Relaxed surfaces of KBeB3N4 (Pmma)

Miller indices refer to the conventional cell with roughly a = 10.5 Å, b = 5.2 Å, c = 4.5 Å. A slab's termination, or an adsorbate's site, needn't be the most stable one. Unless it was free, the lattice is the bulk crystal's, which may come from another functional.

A (100) slab (12 B, 4 Be, 4 K and 16 N atoms), relaxed in r2SCAN:
36
Lattice="6.8284 0 0 0.9586 6.7607 0 0 0 26.0948" pbc="T T F"
K 6.548 0.322 8.133
N 2.394 3.034 10.345
Be 2.899 4.526 10.252
N 4.447 4.816 10.345
B 1.472 0.313 10.45
N 2.94 0.548 10.407
B 3.378 1.981 10.37
N 4.794 2.343 10.427
B 0.989 2.799 10.433
B 5.351 3.695 10.37
N 6.831 3.927 10.407
B 7.27 5.347 10.45
N 1.857 5.725 10.37
B 4.876 6.175 10.433
N 0.549 1.429 10.533
N 6.295 6.418 10.533
Be 5.816 1.166 10.61
K 3.797 3.492 12.947
K 1.055 6.65 13.148
Be 4.906 2.214 15.485
N 3.344 1.951 15.562
B 2.421 3.067 15.645
N 5.386 3.724 15.562
B 4.41 4.794 15.645
N 1.5 0.346 15.75
B 2.905 0.581 15.662
N 5.928 1.037 15.667
B 0.516 1.399 15.725
N 0.954 2.832 15.688
B 6.804 3.966 15.662
N 2.995 4.416 15.725
N 7.233 5.325 15.75
N 4.849 6.214 15.688
B 6.329 6.447 15.725
Be 1.954 5.615 15.843
K 4.173 3.058 17.961

A (100) slab (6 B, 2 Be, 2 K and 8 N atoms), relaxed in r2SCAN with the first 9 atoms held:
18
Lattice="4.4767 0 0 0 5.1562 0 0 0 23.4611" pbc="T T F"
N 1.392 0 10.414
Be 2.968 0 10.414
B 0.745 1.314 10.414
N 3.778 1.354 10.414
N 1.535 2.578 10.414
B 3.031 2.578 10.414
B 0.745 3.843 10.414
N 3.778 3.802 10.414
K 0 0 13.047
K 4.471 0 7.891
N 2.846 0 15.54
N 0.464 1.357 15.529
B 1.211 2.578 15.545
N 2.708 2.578 15.545
N 0.464 3.799 15.529
B 3.497 1.313 15.572
B 3.497 3.844 15.572
Be 1.266 0 15.677
